Relaxed structures from a DFT study of the reaction Si-Si + HF → Si-F + H-Si of one molecule with one Si-Si bond in silicon-rich hydrogenated amorphous silicon nitride (SiN:H) with 13% H (modelled as Si52N56H16)

They can include metastable forms, forms that only their symmetry keeps from distorting, and reference structures, such as a clean host or a free molecule. Many lattices were held, and may come from another functional. Learned potentials proposed many of the starting structures, and made any amorphous part.

A cell of the film with the gas or its products, at a minimum along the reaction's path (1 F, 17 H, 56 N and 52 Si atoms), relaxed in r2SCAN+rVV10:
126
Lattice="11.2671 -0.0066 -0.0688 -0.0067 11.2445 -0.048 -0.0685 -0.0476 11.0235" pbc="T T T"
Si 9.194 6.753 0.138
H 0.195 4.346 0.15
H 5.395 8.691 0.241
Si 2.036 0.142 0.554
H 0.584 0.388 0.563
H 9.577 1.29 0.559
N 2.818 1.649 0.588
N 4.86 5.907 0.583
Si 2.328 7.413 0.606
Si 3.503 4.779 0.734
N 7.769 5.902 0.747
Si 0.175 8.434 0.794
Si 8.159 1.154 0.925
H 8.745 4.634 1.1
H 10.221 10.827 1.141
N 7.415 2.639 1.365
F 9.546 4.153 1.396
N 2.266 5.826 1.37
N 5.068 0.742 1.491
N 10.063 7.566 1.462
N 3.564 8.199 1.703
N 4.101 3.599 1.913
Si 4.753 6.991 1.937
Si 3.806 1.88 1.998
N 2.333 10.563 2
H 0.338 3.778 2.065
N 10.433 10.815 2.142
N 7.758 0.177 2.271
Si 0.684 9.988 2.344
Si 7.267 5.987 2.421
N 6.319 7.428 2.369
Si 6.098 0.271 2.748
Si 3.579 9.564 2.8
N 6.549 4.538 3.049
Si 7.305 2.948 3.097
Si 2.478 5.933 3.089
N 5.399 9.978 3.136
Si 9.016 10.695 3.075
Si 9.429 7.689 3.193
Si 4.853 4.448 3.287
N 4.192 6.029 3.276
N 8.354 9.088 3.337
N 8.606 6.19 3.377
Si 0.486 3.844 3.516
Si 6.614 8.715 3.461
H 0.665 9.284 3.609
N 3.324 1.501 3.708
N 6.137 1.743 3.743
N 2.053 4.451 3.814
H 1.146 11.205 3.928
N 1.663 7.111 4.01
N 8.782 3.15 4.103
N 0.255 2.3 4.235
N 10.826 5.023 4.284
Si 1.677 1.252 4.401
Si 9.117 4.887 4.418
N 9.391 0.332 4.56
Si 4.76 2.011 4.75
N 10.389 7.7 4.654
N 4.515 3.724 4.819
Si 2.342 8.537 4.811
Si 9.942 1.94 4.904
Si 0.298 6.475 4.902
H 5.659 7.276 4.991
N 6.33 8.044 4.987
Si 2.902 4.247 5.305
H 8.577 5.203 5.759
N 1.065 9.433 5.752
Si 9.013 10.531 5.841
Si 10.596 8.848 5.951
N 7.242 10.46 6.035
N 1.819 1.075 6.104
N 3.352 7.809 6.1
H 7.65 1.727 6.242
N 5.095 1.327 6.343
Si 6.415 8.969 6.414
N 0.901 6.461 6.509
Si 2.666 6.256 6.576
H 10.393 4.494 6.706
Si 1.66 10.735 6.745
Si 6.715 0.731 6.81
N 10.232 1.933 6.784
Si 2.145 2.67 6.765
H 8.015 7.37 6.943
Si 4.162 8.882 7.207
N 7.401 8.014 7.443
N 3.199 10.317 7.436
Si 10.192 0.27 7.535
Si 4.223 2.265 7.536
Si 10.702 3.406 7.632
N 10.333 8.196 7.633
H 7.481 3.432 7.922
N 1.175 3.411 8.011
Si 0.381 7.097 8.037
N 0.476 10.857 8.019
H 5.079 3.35 8.068
N 2.944 5.887 8.265
H 5.831 5.902 8.599
N 1.559 8.201 8.635
N 4.278 8.228 8.823
N 9.155 10.719 8.763
N 3.354 1.471 8.852
Si 7.839 0.596 9.032
Si 1.861 4.715 8.97
Si 3.444 11.024 8.982
Si 8.231 2.93 9.117
N 9.81 3.693 9.115
Si 7.151 7.739 9.087
Si 9.641 9.031 9.112
N 0.435 5.754 9.2
N 6.531 6.139 9.303
Si 2.903 7.346 9.303
Si 0.97 9.69 9.262
N 4.941 10.699 9.731
Si 5.42 9.031 9.848
N 8.632 7.888 9.947
Si 10.507 4.97 10.144
N 2.25 10.459 10.092
N 10.949 9.213 10.239
Si 3.494 2.418 10.27
N 2.877 4.027 10.265
N 5.225 2.287 10.438
N 7.221 0.37 10.655
Si 6.278 5.426 10.824
Si 5.543 0.637 10.869
Si 6.63 3.21 10.887

A cell of the film with the gas or its products, at a minimum along the reaction's path (1 F, 17 H, 56 N and 52 Si atoms), relaxed in r2SCAN+rVV10:
126
Lattice="11.2671 -0.0066 -0.0688 -0.0067 11.2445 -0.048 -0.0685 -0.0476 11.0235" pbc="T T T"
H 0.246 4.333 0.141
Si 9.184 6.703 0.145
H 5.404 8.678 0.249
H 9.6 1.24 0.54
Si 2.043 0.133 0.555
H 0.593 0.389 0.566
N 2.838 1.633 0.588
N 4.853 5.9 0.58
Si 2.33 7.401 0.608
Si 3.503 4.774 0.736
N 7.71 5.995 0.709
Si 0.174 8.414 0.788
Si 8.186 1.11 0.914
H 10.227 10.787 1.139
H 8.73 3.493 1.267
F 9.588 4.049 1.282
N 7.551 2.68 1.356
N 2.264 5.815 1.374
N 5.102 0.758 1.494
N 10.068 7.545 1.456
N 3.566 8.187 1.707
N 4.104 3.592 1.913
Si 4.758 6.98 1.941
Si 3.817 1.876 1.999
N 2.34 10.552 1.999
H 0.358 3.777 2.067
N 10.441 10.798 2.14
N 7.768 0.171 2.273
Si 0.692 9.967 2.339
Si 7.288 5.97 2.379
N 6.314 7.407 2.398
Si 6.109 0.254 2.753
Si 3.582 9.55 2.803
N 6.559 4.521 3.033
Si 7.311 2.942 3.134
Si 2.483 5.922 3.091
N 5.406 9.968 3.135
Si 9.027 10.679 3.078
Si 9.437 7.673 3.18
Si 4.862 4.442 3.283
N 4.194 6.016 3.278
N 8.361 9.075 3.333
N 8.616 6.172 3.356
Si 0.497 3.836 3.517
Si 6.62 8.697 3.467
H 0.678 9.276 3.611
N 3.338 1.49 3.707
N 6.15 1.734 3.741
N 2.063 4.441 3.822
H 1.16 11.195 3.928
N 1.671 7.101 4.014
N 8.794 3.143 4.105
N 0.266 2.29 4.233
N 10.835 5.011 4.287
Si 1.687 1.242 4.401
Si 9.126 4.887 4.412
N 9.4 0.324 4.559
N 10.394 7.687 4.649
Si 4.766 2.004 4.749
N 4.53 3.716 4.817
Si 2.352 8.526 4.815
Si 9.958 1.928 4.91
Si 0.306 6.465 4.904
H 5.684 7.262 5.003
N 6.339 8.043 4.999
Si 2.916 4.242 5.309
H 8.582 5.2 5.751
N 1.074 9.424 5.752
Si 9.023 10.521 5.84
Si 10.604 8.835 5.946
N 7.249 10.458 6.029
N 1.83 1.067 6.104
N 3.361 7.801 6.106
H 7.66 1.725 6.246
N 5.105 1.318 6.338
Si 6.423 8.969 6.421
N 0.91 6.449 6.511
Si 2.674 6.248 6.582
H 10.394 4.484 6.717
Si 1.669 10.726 6.745
Si 6.724 0.725 6.805
N 10.243 1.923 6.784
Si 2.158 2.662 6.765
H 8.037 7.387 6.945
Si 4.17 8.875 7.213
N 7.42 8.027 7.448
N 3.207 10.31 7.439
Si 10.2 0.258 7.535
Si 4.236 2.256 7.536
Si 10.714 3.395 7.639
N 10.344 8.186 7.626
H 7.503 3.423 7.914
N 1.187 3.4 8.011
Si 0.385 7.082 8.041
N 0.485 10.848 8.019
H 5.097 3.337 8.067
N 2.948 5.878 8.271
H 5.806 5.91 8.566
N 1.562 8.189 8.638
N 4.282 8.223 8.83
N 9.161 10.707 8.762
N 3.379 1.462 8.859
Si 7.848 0.584 9.025
Si 1.86 4.707 8.976
Si 3.453 11.013 8.986
Si 8.249 2.915 9.108
N 9.829 3.666 9.127
Si 7.165 7.723 9.088
Si 9.647 9.009 9.107
N 0.431 5.739 9.203
N 6.51 6.132 9.27
Si 2.907 7.337 9.308
Si 0.975 9.68 9.263
N 4.948 10.688 9.74
N 8.656 7.851 9.931
Si 5.432 9.016 9.854
N 2.254 10.451 10.091
Si 10.511 4.944 10.172
N 10.953 9.206 10.238
Si 3.508 2.413 10.273
N 2.882 4.017 10.268
N 5.245 2.287 10.449
N 7.228 0.364 10.653
Si 6.273 5.453 10.808
Si 5.552 0.631 10.867
Si 6.645 3.231 10.857

A cell of the film with the gas or its products, at a minimum along the reaction's path (1 F, 17 H, 56 N and 52 Si atoms), relaxed in r2SCAN+rVV10:
126
Lattice="11.2671 -0.0066 -0.0688 -0.0067 11.2445 -0.048 -0.0685 -0.0476 11.0235" pbc="T T T"
Si 9.02 7.04 0.242
H 5.317 8.701 0.283
H 9.594 1.218 0.532
F 9.979 4.484 0.526
Si 2.028 0.153 0.571
H 0.582 0.431 0.615
N 2.843 1.645 0.583
N 4.852 5.915 0.613
Si 2.292 7.385 0.64
Si 3.516 4.775 0.748
N 7.702 6.079 0.756
Si 0.153 8.45 0.835
Si 8.178 1.129 0.918
H 10.222 10.799 1.169
N 7.524 2.664 1.358
N 2.237 5.789 1.383
N 5.081 0.748 1.501
N 10.012 7.668 1.544
N 3.52 8.174 1.752
N 4.106 3.591 1.924
Si 3.813 1.875 2.005
Si 4.729 6.981 1.981
N 2.334 10.569 2.016
H 0.135 3.836 2.119
N 10.424 10.801 2.173
N 7.752 0.156 2.265
Si 7.27 5.987 2.422
Si 0.688 9.993 2.375
N 6.277 7.415 2.456
Si 6.097 0.261 2.758
Si 3.559 9.556 2.828
N 6.548 4.53 3.041
Si 7.319 2.948 3.08
Si 2.441 5.901 3.108
Si 8.995 10.67 3.086
N 5.376 9.98 3.165
Si 4.853 4.439 3.295
N 4.153 6.002 3.301
Si 9.4 7.693 3.266
N 8.614 6.165 3.388
N 8.317 9.08 3.406
Si 0.433 3.831 3.549
Si 6.576 8.708 3.52
H 0.675 9.252 3.624
N 3.328 1.487 3.711
N 6.145 1.746 3.738
N 2.017 4.405 3.802
H 1.152 11.17 3.949
N 8.796 3.131 4.081
N 1.625 7.057 4.076
N 0.251 2.255 4.207
Si 1.682 1.228 4.399
Si 9.088 4.864 4.448
N 10.801 4.984 4.381
N 9.369 0.296 4.569
Si 4.762 2.006 4.745
N 10.35 7.668 4.729
N 4.505 3.717 4.823
Si 2.298 8.51 4.843
Si 9.943 1.897 4.88
Si 0.256 6.443 4.985
H 5.616 7.265 5.037
N 6.282 8.035 5.042
Si 2.879 4.225 5.296
H 8.5 5.155 5.774
N 1.022 9.399 5.793
Si 8.983 10.5 5.852
Si 10.56 8.807 6.034
N 7.207 10.449 6.027
N 1.815 1.044 6.102
N 3.301 7.789 6.141
N 5.088 1.312 6.333
H 7.644 1.713 6.26
Si 6.368 8.977 6.451
Si 2.61 6.236 6.612
N 0.838 6.425 6.605
N 10.248 1.894 6.72
Si 2.163 2.635 6.748
H 10.357 4.475 6.74
Si 6.696 0.714 6.804
Si 1.628 10.713 6.759
H 8.003 7.422 7.027
Si 4.112 8.868 7.242
Si 10.17 0.259 7.521
Si 4.235 2.257 7.531
N 7.371 8.07 7.496
N 3.157 10.305 7.465
Si 10.726 3.335 7.572
N 10.27 8.154 7.733
H 7.525 3.496 7.906
N 1.197 3.382 7.982
N 0.443 10.835 8.028
H 5.096 3.342 8.055
Si 0.301 7.013 8.163
N 2.911 5.871 8.292
H 5.919 5.901 8.567
N 1.476 8.137 8.728
N 9.146 10.776 8.766
N 3.376 1.483 8.861
N 4.199 8.233 8.863
Si 7.788 0.598 9.021
Si 1.896 4.651 8.995
Si 3.409 11.035 9
Si 8.213 2.9 9.091
N 9.863 3.472 9.072
Si 7.068 7.832 9.134
Si 9.582 9.103 9.175
N 6.541 6.192 9.321
Si 2.86 7.314 9.346
Si 0.928 9.674 9.292
N 0.428 5.595 9.362
N 4.896 10.716 9.766
Si 5.328 9.045 9.889
N 8.457 8.17 10.077
N 2.206 10.47 10.1
Si 10.782 4.372 10.199
Si 3.555 2.418 10.281
N 2.966 4.023 10.259
N 10.907 9.246 10.292
H 9.859 6.254 10.383
N 5.28 2.305 10.455
N 7.217 0.355 10.659
H 0.619 3.541 10.764
Si 6.288 5.483 10.844
Si 5.551 0.646 10.882
Si 6.694 3.253 10.902

A cell of the film after the reaction (1 F, 17 H, 56 N and 52 Si atoms), relaxed in r2SCAN+rVV10:
126
Lattice="11.2671 -0.0066 -0.0688 -0.0067 11.2445 -0.048 -0.0685 -0.0476 11.0235" pbc="T T T"
F 9.925 5.19 0.231
H 5.371 8.627 0.253
H 9.619 1.207 0.542
Si 8.528 7.664 0.544
Si 2.041 0.135 0.567
H 0.591 0.403 0.594
N 2.849 1.629 0.581
N 4.831 5.899 0.609
Si 2.282 7.369 0.632
Si 3.504 4.759 0.746
N 7.641 6.182 0.779
Si 0.125 8.422 0.817
Si 8.202 1.122 0.929
H 7.697 8.82 0.937
H 10.22 10.807 1.186
N 7.563 2.663 1.37
N 2.223 5.771 1.375
N 5.097 0.742 1.492
N 9.959 7.749 1.563
N 3.513 8.162 1.74
N 4.101 3.573 1.918
Si 3.82 1.857 2.001
Si 4.713 6.964 1.983
N 2.337 10.558 2.014
H 0.043 3.854 2.125
N 10.43 10.794 2.188
N 7.763 0.147 2.27
Si 0.689 9.969 2.351
Si 7.246 5.983 2.451
N 6.236 7.392 2.523
Si 6.106 0.252 2.752
Si 3.561 9.544 2.818
N 6.546 4.511 3.045
Si 7.33 2.938 3.093
Si 2.43 5.882 3.097
Si 8.999 10.663 3.104
N 5.375 9.979 3.158
Si 4.847 4.419 3.288
N 4.137 5.974 3.295
Si 9.4 7.701 3.302
N 8.602 6.17 3.41
Si 6.56 8.708 3.54
N 8.308 9.082 3.471
Si 0.407 3.825 3.551
H 0.69 9.229 3.601
N 3.335 1.469 3.708
N 6.154 1.733 3.736
N 1.999 4.387 3.792
H 1.154 11.165 3.946
N 8.798 3.133 4.102
N 1.637 7.051 4.062
N 0.251 2.25 4.213
Si 1.686 1.219 4.398
N 10.797 4.986 4.391
Si 9.085 4.869 4.467
N 9.367 0.3 4.579
Si 4.77 1.987 4.744
N 10.375 7.665 4.731
N 4.502 3.696 4.815
Si 2.326 8.501 4.83
Si 9.946 1.894 4.896
Si 0.277 6.438 4.977
H 5.557 7.291 5.044
N 6.244 8.043 5.05
Si 2.879 4.208 5.283
H 8.505 5.155 5.799
N 1.06 9.401 5.778
Si 9.001 10.49 5.855
Si 10.601 8.823 6.004
N 1.83 1.038 6.103
N 3.331 7.781 6.13
N 7.23 10.434 6.058
N 5.105 1.3 6.334
H 7.658 1.702 6.26
Si 6.388 8.961 6.461
Si 2.649 6.224 6.593
N 0.883 6.411 6.582
N 10.261 1.882 6.737
H 10.38 4.46 6.735
Si 6.715 0.706 6.817
Si 2.178 2.625 6.755
Si 1.66 10.706 6.761
H 7.976 7.321 6.889
Si 4.141 8.852 7.243
N 7.408 7.981 7.42
Si 10.189 0.237 7.526
Si 4.251 2.239 7.536
N 3.188 10.289 7.467
Si 10.739 3.327 7.58
N 10.338 8.157 7.666
H 7.54 3.451 7.91
N 1.21 3.376 7.991
N 0.47 10.827 8.03
H 5.107 3.33 8.055
Si 0.354 7.024 8.119
N 2.949 5.864 8.279
H 5.743 5.879 8.63
N 1.523 8.142 8.707
N 9.153 10.707 8.754
N 3.411 1.452 8.869
N 4.256 8.208 8.859
Si 7.829 0.569 9.029
Si 1.917 4.659 8.975
Si 7.146 7.685 9.047
Si 3.455 11.001 9.009
Si 8.239 2.883 9.102
N 9.877 3.496 9.08
Si 9.641 9.019 9.099
N 0.444 5.635 9.309
N 6.48 6.114 9.295
Si 2.897 7.311 9.345
Si 0.957 9.665 9.292
N 4.95 10.674 9.766
N 8.653 7.845 9.868
Si 5.427 8.996 9.868
Si 10.77 4.49 10.145
N 2.24 10.448 10.104
Si 3.566 2.403 10.282
N 2.944 4.003 10.258
N 10.919 9.223 10.267
N 5.298 2.302 10.461
N 7.248 0.351 10.665
Si 5.577 0.633 10.875
Si 6.717 3.251 10.918
H 0.475 3.665 10.938
Si 6.29 5.487 10.869

A cell of the film with the gas or its products, at a minimum along the reaction's path (1 F, 17 H, 56 N and 52 Si atoms), relaxed in r2SCAN+rVV10:
126
Lattice="11.4863 -0.1544 0.0192 -0.1547 11.3908 0.1011 0.0189 0.1016 11.1727" pbc="T T T"
N 4.754 5.604 0.228
Si 7.383 6.923 0.173
Si 5.026 3.851 0.436
Si 2.099 3.243 0.551
H 7.673 5.578 0.697
N 8.939 10.483 0.77
N 1.511 1.648 0.943
Si 0.838 10.056 0.891
H 4.225 10.344 0.93
N -0.064 6.693 1.019
Si 4.729 7.16 1.079
Si 9.409 8.912 1.25
N 6.362 7.621 1.41
N 7.887 1.529 1.492
Si 10.417 5.229 1.708
N 11.072 9.02 1.675
Si 7.97 11.253 1.979
N 4.751 3.446 2.098
N 2.019 3.95 2.085
N 6.528 10.321 2.242
Si 4.853 10.796 2.194
Si 0.352 7.767 2.309
N 1.76 10.663 2.275
H 7.45 3.842 2.491
Si 1.779 0.951 2.588
H 8.218 5.419 2.566
Si 4.801 1.756 2.71
N 1.996 8.01 2.742
N 8.641 8.445 2.709
Si 6.93 8.678 2.682
N 9.153 5.724 2.825
Si 7.724 2.464 2.923
Si 0.502 4.18 2.894
Si 3.493 4.469 2.855
Si 3.39 6.893 2.877
H 8.723 11.218 3.245
N 3.24 1.42 3.534
Si 2.297 9.593 3.501
N 4.045 9.875 3.534
N 6.27 1.861 3.664
Si 9.328 7.19 3.72
N 11.052 7.199 3.772
N 0.504 1.04 3.868
N 9.134 2.317 3.908
Si 10.904 2.308 4.041
N 6.409 8.448 4.302
N 1.138 4.927 4.356
N 4.031 7.271 4.433
H 6.679 5.897 4.709
Si 4.793 8.826 4.673
H 8.889 2.699 4.826
Si 2.655 4.039 4.92
Si 0.402 6.39 4.893
N 1.391 9.891 5.045
Si 6.335 1.134 5.186
Si 0.857 0.069 5.314
Si 3.22 1.751 5.286
N 8.698 7.381 5.332
H 6.482 11.069 5.265
Si 6.997 7.183 5.369
N 10.968 2.819 5.724
N 1.622 7.261 5.682
N 4.805 1.385 5.943
H 7.441 1.767 5.933
Si 3.272 6.726 5.86
F 5.616 4.15 5.989
N 10.683 5.861 6.079
N 3.186 5.028 6.219
N 2.099 0.853 6.284
H 4.75 4.505 6.261
N 10.945 -0.056 6.438
Si 1.133 8.722 6.378
N 4.613 9.173 6.369
Si 11.236 4.329 6.654
Si 9.82 7.264 6.656
H 4.987 10.064 6.69
N 10.912 8.598 6.844
Si 10.777 1.605 6.918
N 6.405 7.163 7.035
Si 4.737 7.692 7.294
Si 1.894 5.132 7.422
H 7.713 0.023 7.602
Si 5.007 1.392 7.667
H 8.325 4.329 7.682
H 10.386 4.187 7.835
Si 10.771 10.063 7.826
Si 2.021 1.316 7.992
N 9.497 1.915 8.044
N 1.917 8.726 7.986
N 0.524 2.153 8.068
N 3.564 2.118 8.231
N 6.45 2.209 8.199
N 9.004 7.252 8.207
H 4.987 11.379 8.238
N 7.608 4.769 8.255
Si 7.449 6.495 8.29
Si 7.912 1.269 8.367
Si 2.325 7.103 8.584
N 2.141 4.242 8.863
N 4.943 4.564 8.91
N 4.075 7.265 8.888
Si 6.443 3.743 8.98
Si 1.26 9.93 9.091
Si 3.599 3.511 9.216
N 9.584 9.958 9.179
Si 10.778 2.262 9.253
N 1.905 0.194 9.371
Si 9.641 8.173 9.591
Si 5.03 6.119 9.742
N 6.641 6.787 9.78
N 1.253 6.462 9.867
N 10.99 3.775 10.023
N 8.101 0.988 10.056
Si 1.082 4.706 10.13
H 9.011 5.314 10.251
N 10.807 0.961 10.37
Si 9.288 11.258 10.409
Si 0.234 7.601 10.618
N 1.178 9.111 10.667
Si 0.928 0.671 10.843
N 6.503 3.372 10.753
N 3.647 3.207 10.902
Si 9.585 4.177 11.002
Si 7.903 2.379 11.13
N 8.803 7.998 11.108
H 4.148 8.164 11.239

A cell of the film with the gas or its products, at a minimum along the reaction's path (1 F, 17 H, 56 N and 52 Si atoms), relaxed in r2SCAN+rVV10:
126
Lattice="11.4863 -0.1544 0.0192 -0.1547 11.3908 0.1011 0.0189 0.1016 11.1727" pbc="T T T"
N 4.759 5.594 0.228
Si 7.394 6.951 0.167
Si 5.064 3.835 0.416
Si 2.15 3.239 0.549
H 7.716 5.614 0.699
N 8.937 10.531 0.784
Si 0.869 10.095 0.922
H 4.207 10.382 0.94
N 1.584 1.659 0.985
N -0.084 6.755 1.048
Si 4.722 7.166 1.059
Si 9.406 8.96 1.252
N 6.352 7.63 1.395
N 7.845 1.562 1.527
Si 10.405 5.275 1.691
N 11.067 9.091 1.672
Si 7.951 11.277 1.99
N 4.788 3.426 2.091
N 2.047 3.936 2.099
N 6.518 10.323 2.24
Si 4.849 10.807 2.207
Si 0.326 7.841 2.328
N 1.775 10.706 2.324
H 7.412 3.841 2.627
Si 1.835 0.992 2.658
Si 3.518 4.519 2.738
H 8.254 5.389 2.661
N 1.978 8.053 2.747
N 8.621 8.482 2.697
Si 6.912 8.679 2.67
Si 4.862 1.753 2.778
Si 0.503 4.241 2.86
N 9.179 5.764 2.858
Si 3.359 6.92 2.854
Si 7.724 2.451 3
H 8.698 11.243 3.258
Si 2.302 9.62 3.534
N 4.053 9.866 3.54
N 3.335 1.42 3.648
Si 9.309 7.258 3.729
N 6.301 1.8 3.799
N 11.012 7.366 3.8
N 0.544 1.104 3.902
N 9.171 2.322 3.923
Si 10.943 2.371 4.072
H 3.559 4.142 4.177
N 1.1 5.173 4.203
N 6.381 8.384 4.274
N 4.005 7.231 4.41
Si 4.772 8.78 4.661
H 6.695 5.836 4.798
H 8.927 2.668 4.856
Si 0.369 6.541 4.885
Si 2.126 4.003 5.128
N 1.43 9.961 5.081
H 6.839 10.859 5.053
Si 6.517 0.841 5.222
Si 0.934 0.151 5.339
N 8.676 7.438 5.342
Si 3.585 1.499 5.397
Si 6.988 7.173 5.386
F 4.302 2.953 5.606
N 1.614 7.353 5.691
N 10.9 2.902 5.758
Si 3.233 6.696 5.842
H 7.594 1.528 5.968
N 5.029 0.738 6.123
N 10.675 5.948 6.081
N 3.008 5.049 6.186
N 2.222 0.901 6.305
N 4.576 9.135 6.343
Si 1.154 8.791 6.412
N 11.026 0.015 6.461
H 4.795 10.098 6.612
Si 11.168 4.417 6.689
Si 9.81 7.346 6.664
Si 10.826 1.666 6.939
N 10.918 8.668 6.866
N 6.392 7.178 7.042
Si 4.709 7.667 7.276
Si 1.852 5.177 7.454
H 7.789 0.014 7.68
Si 5.125 1.226 7.814
H 8.471 4.403 7.824
H 10.314 4.277 7.869
Si 10.812 10.127 7.853
Si 2.098 1.347 8.011
N 1.931 8.761 8.024
N 9.563 1.945 8.084
N 0.591 2.187 8.081
N 3.675 2.09 8.223
N 6.523 2.218 8.165
N 7.612 4.8 8.198
N 8.998 7.305 8.216
Si 7.447 6.53 8.29
Si 7.984 1.296 8.39
Si 2.319 7.13 8.613
H 5.082 11.369 8.711
N 2.176 4.257 8.866
N 4.986 4.575 8.887
N 4.07 7.256 8.885
Si 6.482 3.753 8.952
Si 1.292 9.969 9.127
Si 3.651 3.515 9.174
N 9.621 10.01 9.201
Si 10.849 2.28 9.282
N 1.959 0.229 9.399
Si 9.655 8.22 9.598
Si 5.039 6.12 9.736
N 6.643 6.806 9.785
N 1.289 6.481 9.931
N 11.03 3.803 10.044
N 8.154 1.037 10.083
Si 1.131 4.718 10.152
H 9.003 5.3 10.194
N 10.869 0.989 10.406
Si 9.332 11.304 10.437
Si 0.253 7.635 10.643
N 6.54 3.388 10.733
N 1.202 9.143 10.697
Si 0.994 0.697 10.874
N 3.686 3.207 10.875
Si 9.602 4.211 10.996
N 8.804 8.045 11.106
Si 7.929 2.41 11.16
H 4.154 8.158 11.203

A cell of the film after the reaction (1 F, 17 H, 56 N and 52 Si atoms), relaxed in r2SCAN+rVV10:
126
Lattice="11.4863 -0.1544 0.0192 -0.1547 11.3908 0.1011 0.0189 0.1016 11.1727" pbc="T T T"
N 4.765 5.599 0.226
Si 7.388 6.958 0.158
Si 5.042 3.846 0.439
Si 2.131 3.246 0.524
H 7.707 5.616 0.677
N 8.943 10.536 0.778
Si 0.865 10.082 0.902
H 4.212 10.387 0.929
N 1.589 1.653 0.968
N -0.085 6.746 1.025
Si 4.721 7.16 1.069
Si 9.407 8.961 1.243
N 6.354 7.634 1.392
N 7.848 1.566 1.524
Si 10.384 5.281 1.675
N 11.069 9.079 1.66
N 1.999 3.976 2.042
Si 7.958 11.281 1.985
N 4.751 3.419 2.116
N 6.522 10.332 2.234
Si 4.853 10.811 2.197
Si 0.33 7.825 2.311
N 1.77 10.69 2.304
Si 1.821 0.974 2.634
H 7.397 3.849 2.615
H 8.214 5.442 2.602
N 1.982 8.038 2.734
N 8.623 8.494 2.692
Si 6.914 8.687 2.662
Si 4.854 1.748 2.774
Si 0.476 4.249 2.841
Si 3.465 4.463 2.835
N 9.148 5.775 2.829
Si 3.366 6.895 2.861
Si 7.717 2.463 2.99
H 8.705 11.25 3.253
Si 2.301 9.605 3.514
N 4.052 9.881 3.533
N 3.319 1.391 3.642
Si 9.303 7.258 3.715
N 6.296 1.809 3.796
N 11.009 7.338 3.778
N 0.539 1.102 3.886
N 9.158 2.336 3.924
Si 10.931 2.373 4.053
N 1.081 5.139 4.213
N 6.381 8.399 4.267
N 3.997 7.261 4.419
Si 4.775 8.799 4.657
H 8.926 2.718 4.846
Si 2.504 4.201 4.843
H 6.679 5.847 4.788
Si 0.361 6.516 4.874
N 1.421 9.95 5.06
H 6.874 10.878 5.061
Si 6.551 0.863 5.215
H 1.81 2.968 5.19
Si 0.919 0.136 5.319
N 8.67 7.44 5.329
Si 3.599 1.381 5.378
Si 6.981 7.181 5.377
F 4.101 2.935 5.558
N 10.937 2.899 5.738
N 1.597 7.346 5.68
Si 3.229 6.746 5.859
H 7.608 1.566 5.969
N 5.062 0.771 6.118
N 10.661 5.947 6.07
N 3.055 5.081 6.173
N 2.224 0.874 6.292
N 4.596 9.162 6.344
N 11.02 0.012 6.443
Si 1.135 8.785 6.396
H 4.867 10.107 6.62
Si 11.184 4.419 6.663
Si 9.801 7.343 6.652
Si 10.831 1.667 6.919
N 10.905 8.669 6.853
N 6.388 7.184 7.035
Si 4.714 7.694 7.285
Si 1.857 5.164 7.41
H 7.776 0.023 7.671
Si 5.133 1.238 7.822
H 10.322 4.261 7.836
H 8.48 4.412 7.848
Si 10.805 10.127 7.841
Si 2.104 1.336 8.004
N 1.924 8.756 8.002
N 9.566 1.938 8.065
N 0.597 2.173 8.064
N 3.678 2.088 8.22
N 6.526 2.227 8.172
N 7.609 4.804 8.201
N 8.992 7.308 8.206
Si 7.442 6.535 8.284
Si 7.988 1.301 8.385
Si 2.321 7.119 8.584
H 5.087 11.366 8.695
N 2.181 4.252 8.831
N 4.985 4.583 8.882
N 4.069 7.266 8.886
Si 6.479 3.762 8.965
Si 1.289 9.961 9.109
Si 3.651 3.52 9.169
N 9.616 10.013 9.191
Si 10.851 2.274 9.263
N 1.965 0.217 9.385
Si 9.651 8.22 9.588
Si 5.037 6.127 9.736
N 6.638 6.819 9.777
N 1.272 6.471 9.89
N 11.018 3.801 10.015
N 8.157 1.042 10.077
Si 1.123 4.708 10.112
H 9 5.307 10.181
N 10.873 0.986 10.39
Si 9.334 11.306 10.429
Si 0.248 7.624 10.62
N 6.525 3.39 10.747
N 1.198 9.133 10.677
Si 0.998 0.69 10.86
N 3.678 3.218 10.871
Si 9.597 4.212 10.976
N 8.802 8.05 11.098
Si 7.923 2.417 11.156
H 4.145 8.157 11.22
